Relaxed surfaces of Zr3LiPd2N (Fd-3m)

Miller indices refer to the conventional cell with roughly a = 12.1 Å. A slab's termination, or an adsorbate's site, needn't be the most stable one. Unless it was free, the lattice is the bulk crystal's, which may come from another functional.

A (111) slab with Li6 beyond the crystal's formula (Li22N16Pd32Zr48), relaxed in r2SCAN:
118
Lattice="8.5529 0 0 0 14.814 0 0 0 28.9668" pbc="T T F"
Li 2.138 3.778 7.334
Li 0.096 7.377 7.305
Li 4.181 7.377 7.305
Li 6.415 11.303 7.274
Li 4.39 14.724 7.307
Li 8.439 14.724 7.307
N 6.415 3.699 7.839
Pd 2.138 1.197 8.397
Pd 6.415 8.7 8.384
Zr 4.848 2.789 8.797
Zr 7.982 2.789 8.797
Zr 6.415 5.516 8.787
Zr 0.521 10.186 8.879
Zr 3.755 10.186 8.879
Zr 2.138 12.955 8.893
Pd 2.138 7.873 9.029
Pd 4.96 12.737 9.046
Pd 7.87 12.737 9.046
Pd 6.415 0.357 9.089
Pd 0.743 5.379 9.079
Pd 3.533 5.379 9.079
Zr 0.533 0.3 10.514
Zr 3.743 0.3 10.514
Zr 2.138 3.081 10.496
Zr 4.811 7.723 10.504
Zr 8.018 7.723 10.504
Zr 6.415 10.507 10.523
N 0.004 2.462 10.97
N 4.273 2.462 10.97
Li 2.138 6.203 11.049
N 6.415 6.18 10.962
N 0.015 9.89 10.992
N 4.261 9.89 10.992
N 2.138 13.557 11.001
Li 6.415 13.555 11.055
Zr 6.415 1.837 11.429
Zr 4.808 4.629 11.415
Zr 8.022 4.629 11.415
Zr 2.138 9.262 11.485
Zr 0.527 12.041 11.502
Zr 3.75 12.041 11.502
Pd 2.138 4.497 12.987
Pd 0.686 7.009 13.007
Pd 3.591 7.009 13.007
Pd 6.415 11.912 13.048
Pd 4.97 14.417 13.029
Pd 7.859 14.417 13.029
Zr 0.535 2.163 13.162
Zr 3.741 2.163 13.162
Zr 6.415 6.786 13.159
Zr 4.817 9.56 13.171
Zr 8.013 9.56 13.171
Zr 2.138 14.207 13.173
Pd 6.415 3.707 13.599
Pd 2.138 11.107 13.639
N 2.138 1.235 14.483
Li 6.415 1.235 14.483
Li 0.009 4.936 14.457
Li 4.268 4.936 14.457
Li 2.138 8.642 14.483
N 6.415 8.642 14.483
Li 0.009 12.347 14.51
Li 4.268 12.347 14.51
Pd 2.138 6.176 15.328
Pd 6.415 13.576 15.368
Zr 0.535 0.306 15.805
Zr 3.741 0.306 15.805
Zr 2.138 3.076 15.793
Zr 4.817 7.723 15.796
Zr 8.013 7.723 15.796
Zr 6.415 10.497 15.807
Pd 4.97 2.866 15.938
Pd 7.859 2.866 15.938
Pd 6.415 5.371 15.919
Pd 0.686 10.274 15.959
Pd 3.591 10.274 15.959
Pd 2.138 12.786 15.98
Zr 6.415 0.632 17.538
Zr 0.527 5.242 17.465
Zr 3.75 5.242 17.465
Zr 2.138 8.021 17.482
Zr 4.808 12.654 17.552
Zr 8.022 12.654 17.552
Li 6.415 3.728 17.912
Li 2.138 11.08 17.918
N 0.004 0.007 17.996
N 4.273 0.007 17.996
N 2.138 3.726 17.966
N 0.015 7.393 17.974
N 4.261 7.393 17.974
N 6.415 11.103 18.005
Zr 6.415 6.776 18.444
Zr 0.533 2.169 18.453
Zr 3.743 2.169 18.453
Zr 4.811 9.56 18.463
Zr 8.018 9.56 18.463
Zr 2.138 14.202 18.471
Pd 6.415 2.112 19.878
Pd 4.96 4.546 19.921
Pd 7.87 4.546 19.921
Pd 2.138 9.41 19.938
Pd 0.743 11.904 19.888
Pd 3.533 11.904 19.888
Zr 2.138 4.328 20.074
Zr 0.521 7.097 20.088
Zr 3.755 7.097 20.088
Zr 6.415 11.767 20.179
Zr 4.848 14.494 20.17
Zr 7.982 14.494 20.17
Pd 2.138 1.272 20.57
Pd 6.415 8.583 20.582
N 6.415 13.584 21.128
Li 2.138 13.505 21.633
Li 4.39 2.559 21.659
Li 8.439 2.559 21.659
Li 6.415 5.98 21.693
Li 0.096 9.906 21.662
Li 4.181 9.906 21.662

A (111) slab with Li4Pd2Zr3 beyond the crystal's formula (Li11N7Pd16Zr24), relaxed in r2SCAN:
58
Lattice="8.5529 0 0 -4.2764 7.407 0 0 0 28.9668" pbc="T T F"
Li -2.138 3.833 7.275
Li -4.165 7.342 7.275
Li -0.112 7.342 7.275
Pd 6.415 1.235 8.375
Zr 0.527 2.773 8.871
Zr 3.75 2.773 8.871
Zr 2.138 5.564 8.871
Pd 2.138 0.448 9.022
Pd -0.681 5.331 9.022
Pd 4.958 5.331 9.022
Zr 4.808 0.307 10.509
Zr 8.021 0.307 10.509
Zr 6.415 3.09 10.509
N 0.014 2.477 10.982
N 4.263 2.477 10.982
Li -2.138 6.173 11.007
N 2.138 6.157 10.982
Zr 2.138 1.842 11.476
Zr 0.526 4.634 11.476
Zr 3.75 4.634 11.476
Pd -2.138 4.509 13.01
Pd -3.579 7.004 13.01
Pd -0.697 7.004 13.01
Zr -0.539 2.158 13.166
Zr 4.815 2.158 13.166
Zr 2.138 6.795 13.166
Pd 2.138 3.704 13.621
Li 2.138 1.235 14.483
N 6.415 1.235 14.483
Li 0 4.938 14.483
Li 4.276 4.938 14.483
Pd -2.138 6.173 15.346
Zr 4.815 0.311 15.801
Zr 8.014 0.311 15.801
Zr 6.415 3.081 15.801
Pd 0.697 2.872 15.957
Pd 3.579 2.872 15.957
Pd 2.138 5.367 15.957
Zr 2.138 0.627 17.491
Zr -0.526 5.242 17.491
Zr 4.803 5.242 17.491
N -2.138 3.719 17.985
Li 2.138 3.704 17.96
N -4.263 7.399 17.985
N -0.014 7.399 17.985
Zr -0.532 2.162 18.458
Zr 4.808 2.162 18.458
Zr 2.138 6.786 18.458
Pd 2.138 2.021 19.945
Pd 0.681 4.545 19.945
Pd 3.595 4.545 19.945
Zr -2.138 4.312 20.096
Zr -3.75 7.103 20.096
Zr -0.527 7.103 20.096
Pd 6.415 1.235 20.592
Li 0.112 2.534 21.692
Li 4.165 2.534 21.692
Li 2.138 6.043 21.692

A (111) slab with Li3N beyond the crystal's formula (Li11N9Pd16Zr24), relaxed in r2SCAN:
60
Lattice="8.5529 0 0 -4.2764 7.407 0 0 0 28.9668" pbc="T T F"
Li -2.138 3.829 7.35
Li -4.168 7.344 7.35
Li -0.109 7.344 7.35
N 2.138 3.704 7.851
Pd 6.415 1.235 8.404
Zr 0.567 2.796 8.805
Zr 3.71 2.796 8.805
Zr 2.138 5.518 8.805
Pd 2.138 0.376 9.103
Pd -0.743 5.367 9.103
Pd 5.02 5.367 9.103
Zr 4.812 0.309 10.51
Zr 8.017 0.309 10.51
Zr 6.415 3.085 10.51
N -0.002 2.468 10.983
N 4.279 2.468 10.983
N 2.138 6.175 10.983
Li -2.138 6.173 11.093
Zr 2.138 1.849 11.438
Zr 0.532 4.631 11.438
Zr 3.744 4.631 11.438
Pd -2.138 4.493 13.026
Pd -3.593 7.012 13.026
Pd -0.683 7.012 13.026
Zr -0.536 2.159 13.167
Zr 4.813 2.159 13.167
Zr 2.138 6.792 13.167
Pd 2.138 3.704 13.614
Li 2.138 1.235 14.483
N 6.415 1.235 14.483
Li 0 4.938 14.483
Li 4.276 4.938 14.483
Pd -2.138 6.173 15.353
Zr 4.813 0.31 15.8
Zr 8.017 0.31 15.8
Zr 6.415 3.084 15.8
Pd 0.683 2.864 15.94
Pd 3.593 2.864 15.94
Pd 2.138 5.383 15.94
Zr 2.138 0.62 17.529
Zr -0.532 5.245 17.529
Zr 4.809 5.245 17.529
Li 2.138 3.704 17.874
N 4.279 0.001 17.984
N 8.551 0.001 17.984
N 6.415 3.701 17.984
Zr -0.536 2.16 18.457
Zr 4.812 2.16 18.457
Zr 2.138 6.791 18.457
Pd 2.138 2.093 19.864
Pd 0.743 4.509 19.864
Pd 3.533 4.509 19.864
Zr -2.138 4.358 20.162
Zr -3.71 7.08 20.162
Zr -0.567 7.08 20.162
Pd 6.415 1.235 20.563
N -2.138 6.173 21.116
Li 0.109 2.532 21.617
Li 4.168 2.532 21.617
Li 2.138 6.047 21.617

A (111) slab with Li4 beyond the crystal's formula (Li20N16Pd32Zr48), relaxed in r2SCAN:
116
Lattice="8.5529 0 0 0 14.814 0 0 0 28.9668" pbc="T T F"
Li 2.136 3.792 7.33
Li 0.154 7.365 7.316
Li 6.457 11.366 7.273
Li 4.398 14.725 7.307
Li 8.461 14.753 7.309
N 6.39 3.731 7.838
Pd 2.15 1.211 8.398
Pd 6.503 8.739 8.404
Zr 4.845 2.791 8.803
Zr 7.967 2.828 8.795
Zr 6.368 5.551 8.784
Zr 3.779 10.126 8.868
Zr 0.532 10.2 8.886
Zr 2.161 12.935 8.884
Pd 4.958 12.719 9.038
Pd 7.889 12.76 9.043
Pd 6.413 0.365 9.082
Pd 0.73 5.38 9.088
Pd 3.513 5.376 9.118
Pd 2.15 7.855 9.079
Zr 0.533 0.305 10.497
Zr 3.741 0.302 10.509
Zr 2.133 3.092 10.494
Zr 4.812 7.72 10.54
Zr 8.03 7.72 10.503
Zr 6.419 10.504 10.526
N 0.003 2.465 10.964
N 4.271 2.465 10.974
N 6.413 6.183 10.963
N 0.022 9.892 10.991
N 4.264 9.887 10.987
N 2.14 13.558 10.99
Li 6.411 13.555 11.044
Li 2.132 6.192 11.072
Zr 6.416 1.835 11.427
Zr 4.804 4.627 11.423
Zr 8.008 4.631 11.418
Zr 2.139 9.266 11.489
Zr 0.529 12.048 11.498
Zr 3.753 12.036 11.488
Pd 2.138 4.493 13.005
Pd 0.682 7.008 13.019
Pd 3.585 7.005 13.026
Pd 6.415 11.913 13.04
Pd 4.972 14.419 13.023
Pd 7.86 14.419 13.02
Zr 0.537 2.161 13.158
Zr 3.74 2.162 13.164
Zr 6.413 6.787 13.164
Zr 4.814 9.564 13.175
Zr 8.015 9.561 13.171
Zr 2.141 14.206 13.168
Pd 6.415 3.704 13.602
Pd 2.144 11.112 13.632
N 2.138 1.235 14.483
Li 6.415 1.235 14.483
Li 0.002 4.932 14.463
Li 4.272 4.932 14.462
Li 2.138 8.642 14.483
N 6.415 8.642 14.483
Li 0.004 12.351 14.505
Li 4.274 12.351 14.504
Pd 2.132 6.171 15.335
Pd 6.415 13.579 15.364
Zr 0.536 0.307 15.803
Zr 3.74 0.308 15.809
Zr 2.135 3.077 15.799
Zr 4.814 7.722 15.795
Zr 8.016 7.719 15.792
Zr 6.416 10.496 15.803
Pd 4.969 2.864 15.947
Pd 7.858 2.864 15.944
Pd 6.414 5.37 15.926
Pd 0.691 10.278 15.94
Pd 3.594 10.275 15.948
Pd 2.138 12.79 15.962
Zr 6.413 0.634 17.54
Zr 0.524 5.248 17.479
Zr 3.748 5.235 17.469
Zr 2.137 8.017 17.478
Zr 4.821 12.652 17.549
Zr 8.026 12.656 17.543
Li 6.419 3.728 17.923
Li 2.144 11.091 17.895
N 0.006 0.004 17.993
N 4.274 0.004 18.002
N 2.136 3.725 17.977
N 0.012 7.396 17.98
N 4.254 7.391 17.976
N 6.417 11.1 18.003
Zr 6.41 6.779 18.441
Zr 8.017 9.563 18.427
Zr 0.535 2.167 18.458
Zr 3.743 2.164 18.47
Zr 4.8 9.563 18.463
Zr 2.143 14.191 18.473
Pd 0.764 11.907 19.849
Pd 6.417 2.104 19.885
Pd 4.941 4.523 19.924
Pd 7.871 4.564 19.929
Pd 2.126 9.428 19.888
Pd 3.547 11.903 19.878
Zr 2.115 4.348 20.082
Zr 3.745 7.083 20.081
Zr 0.497 7.157 20.099
Zr 6.461 11.732 20.183
Zr 4.863 14.455 20.172
Zr 7.984 14.492 20.163
Pd 2.126 1.258 20.568
Pd 6.326 8.544 20.562
N 6.439 13.552 21.129
Li 2.14 13.491 21.636
Li 4.368 2.53 21.657
Li 8.431 2.558 21.66
Li 6.372 5.917 21.694
Li 4.123 9.918 21.651

A (111) slab with Li6Pd4Zr6 beyond the crystal's formula (Li20N14Pd32Zr48), relaxed in r2SCAN:
114
Lattice="8.5529 0 0 0 14.814 0 0 0 28.9668" pbc="T T F"
Li 2.128 3.828 7.282
Li 0.192 7.341 7.285
Li 6.465 11.315 7.279
Li 4.398 14.748 7.278
Li 8.478 14.777 7.281
Pd 2.156 1.247 8.38
Pd 6.532 8.709 8.391
Zr 4.809 2.767 8.88
Zr 8.011 2.806 8.87
Zr 6.373 5.602 8.869
Zr 3.771 10.131 8.865
Zr 0.538 10.194 8.876
Zr 2.162 12.952 8.866
Pd 6.424 0.446 9.02
Pd 0.672 5.341 9.033
Pd 4.961 12.726 9.022
Pd 7.889 12.77 9.026
Pd 3.569 5.335 9.061
Pd 2.163 7.831 9.069
Zr 0.533 0.311 10.495
Zr 3.742 0.308 10.507
Zr 2.133 3.101 10.503
Zr 4.812 7.714 10.536
Zr 8.034 7.709 10.506
Zr 6.422 10.495 10.51
N 4.289 2.48 10.986
N 8.537 2.481 10.978
Li 2.129 6.166 11.034
N 6.415 6.158 10.98
N 0.023 9.884 10.981
N 4.268 9.885 10.978
N 2.141 13.564 10.976
Li 6.411 13.578 11.004
Zr 6.416 1.837 11.477
Zr 4.799 4.632 11.481
Zr 8.012 4.633 11.478
Zr 2.142 9.251 11.479
Zr 0.529 12.048 11.474
Zr 3.754 12.037 11.468
Pd 2.137 4.505 13.023
Pd 0.693 7.004 13.021
Pd 3.575 7.001 13.025
Pd 6.418 11.916 13.006
Pd 4.975 14.414 13.008
Pd 7.858 14.415 13.005
Zr 0.54 2.157 13.163
Zr 3.736 2.159 13.167
Zr 6.412 6.797 13.167
Zr 4.815 9.568 13.169
Zr 8.018 9.565 13.167
Zr 2.141 14.201 13.165
Pd 6.413 3.703 13.626
Pd 2.144 11.114 13.617
N 2.138 1.235 14.483
Li 6.415 1.235 14.483
Li 4.277 4.936 14.486
Li 8.547 4.935 14.487
Li 2.138 8.642 14.483
N 6.415 8.642 14.483
Li 4.283 12.348 14.48
Li 8.552 12.347 14.48
Pd 6.416 13.58 15.341
Pd 2.132 6.169 15.35
Zr 0.54 0.31 15.799
Zr 3.736 0.312 15.804
Zr 2.136 3.082 15.802
Zr 4.811 7.718 15.8
Zr 8.014 7.715 15.797
Zr 6.417 10.486 15.8
Pd 0.701 10.282 15.941
Pd 3.584 10.279 15.946
Pd 2.139 12.778 15.944
Pd 4.971 2.868 15.962
Pd 7.855 2.869 15.959
Pd 6.412 5.368 15.961
Zr 6.414 0.632 17.49
Zr 0.523 5.246 17.499
Zr 3.747 5.235 17.492
Zr 2.135 8.032 17.488
Zr 4.817 12.65 17.489
Zr 8.03 12.651 17.486
Li 2.147 11.117 17.933
N 2.136 3.72 17.991
Li 6.418 3.705 17.963
N 0.009 7.398 17.988
N 4.253 7.399 17.986
N 6.414 11.125 17.987
N 4.292 14.802 17.989
N 8.54 14.803 17.981
Zr 8.017 9.569 18.431
Zr 0.535 2.161 18.46
Zr 3.743 2.158 18.472
Zr 6.408 6.788 18.457
Zr 4.796 9.574 18.461
Zr 2.143 14.182 18.464
Pd 6.405 2.023 19.947
Pd 4.941 4.513 19.941
Pd 7.868 4.557 19.945
Pd 2.114 9.452 19.898
Pd 0.707 11.948 19.905
Pd 3.604 11.942 19.934
Zr 2.114 4.331 20.101
Zr 3.739 7.089 20.091
Zr 0.505 7.152 20.102
Zr 6.456 11.681 20.098
Zr 4.818 14.477 20.097
Zr 8.021 14.516 20.087
Pd 2.12 1.222 20.587
Pd 6.297 8.574 20.576
Li 4.351 2.506 21.686
Li 8.432 2.535 21.689
Li 6.364 5.968 21.687
Li 4.085 9.942 21.682
Li 2.148 13.455 21.685

A (111) slab with Li4N2 beyond the crystal's formula (Li20N18Pd32Zr48), relaxed in r2SCAN:
118
Lattice="8.5529 0 0 0 14.814 0 0 0 28.9668" pbc="T T F"
Li 2.139 3.842 7.342
Li 0.181 7.314 7.348
Li 4.4 14.755 7.344
Li 8.473 14.772 7.345
Li 6.435 11.305 7.351
N 2.163 11.073 7.848
N 6.389 3.74 7.852
Pd 2.157 1.25 8.406
Pd 6.475 8.67 8.426
Zr 4.842 2.8 8.814
Zr 7.97 2.836 8.802
Zr 6.364 5.556 8.807
Zr 3.725 10.143 8.801
Zr 0.573 10.201 8.8
Zr 2.169 12.896 8.794
Pd 6.42 0.383 9.095
Pd 0.73 5.366 9.118
Pd 3.519 5.368 9.144
Pd 2.149 7.776 9.14
Pd 5.019 12.769 9.101
Pd 7.831 12.782 9.093
Zr 0.541 0.313 10.488
Zr 3.741 0.31 10.506
Zr 2.134 3.099 10.509
Zr 8.03 7.709 10.516
Zr 6.421 10.491 10.513
Zr 4.807 7.713 10.56
N 0.002 2.468 10.976
N 4.274 2.47 10.988
N 6.409 6.177 10.989
N 0.003 9.874 10.974
N 4.281 9.872 10.983
N 2.143 13.582 10.97
Li 2.129 6.168 11.114
Li 6.417 13.579 11.082
Zr 6.418 1.843 11.435
Zr 8.005 4.629 11.442
Zr 2.135 9.262 11.443
Zr 0.538 12.042 11.426
Zr 3.75 12.034 11.428
Zr 4.804 4.625 11.452
Pd 2.138 4.489 13.042
Pd 0.679 7.011 13.039
Pd 3.585 7.007 13.048
Pd 6.417 11.9 13.018
Pd 4.963 14.423 13.021
Pd 7.872 14.421 13.016
Zr 0.538 2.157 13.162
Zr 3.739 2.158 13.17
Zr 6.412 6.79 13.176
Zr 4.807 9.569 13.175
Zr 8.017 9.567 13.164
Zr 2.14 14.197 13.16
Pd 6.414 3.7 13.62
Pd 2.144 11.117 13.605
N 2.138 1.235 14.483
Li 6.415 1.235 14.483
Li 4.278 4.934 14.492
Li 8.547 4.933 14.489
Li 2.138 8.642 14.483
N 6.415 8.642 14.483
Li 4.283 12.35 14.478
Li 8.551 12.349 14.474
Pd 6.416 13.583 15.347
Pd 2.133 6.166 15.362
Zr 0.537 0.311 15.797
Zr 3.739 0.312 15.805
Zr 2.137 3.086 15.806
Zr 4.813 7.716 15.803
Zr 8.022 7.714 15.792
Zr 6.418 10.493 15.791
Pd 7.866 2.86 15.946
Pd 6.413 5.383 15.949
Pd 0.692 10.276 15.919
Pd 3.598 10.272 15.927
Pd 2.139 12.794 15.925
Pd 4.957 2.862 15.951
Zr 6.411 0.626 17.532
Zr 0.527 5.25 17.538
Zr 3.739 5.241 17.541
Zr 2.142 8.021 17.524
Zr 4.825 12.654 17.525
Zr 8.025 12.658 17.515
Li 6.412 3.704 17.885
Li 2.147 11.115 17.853
N 0.002 -0.001 17.979
N 4.274 0.001 17.991
N 2.134 3.701 17.997
N 4.273 7.409 17.992
N 8.549 7.411 17.983
N 6.42 11.106 17.978
Zr 8.022 9.57 18.407
Zr 0.535 2.159 18.46
Zr 3.735 2.156 18.479
Zr 6.408 6.792 18.454
Zr 4.8 9.574 18.451
Zr 2.143 14.184 18.457
Pd 2.127 9.507 19.826
Pd 0.757 11.915 19.823
Pd 3.546 11.917 19.849
Pd 6.409 2.086 19.871
Pd 4.999 4.501 19.874
Pd 7.81 4.514 19.865
Zr 2.108 4.387 20.172
Zr 0.552 7.14 20.166
Zr 3.703 7.082 20.167
Zr 6.465 11.727 20.16
Zr 4.86 14.447 20.165
Zr 7.987 14.483 20.153
Pd 6.354 8.613 20.541
Pd 2.12 1.219 20.56
N 2.113 6.21 21.119
N 6.44 13.543 21.115
Li 4.356 2.511 21.622
Li 8.43 2.528 21.623
Li 6.395 5.978 21.616
Li 4.095 9.969 21.619
Li 2.138 13.441 21.624
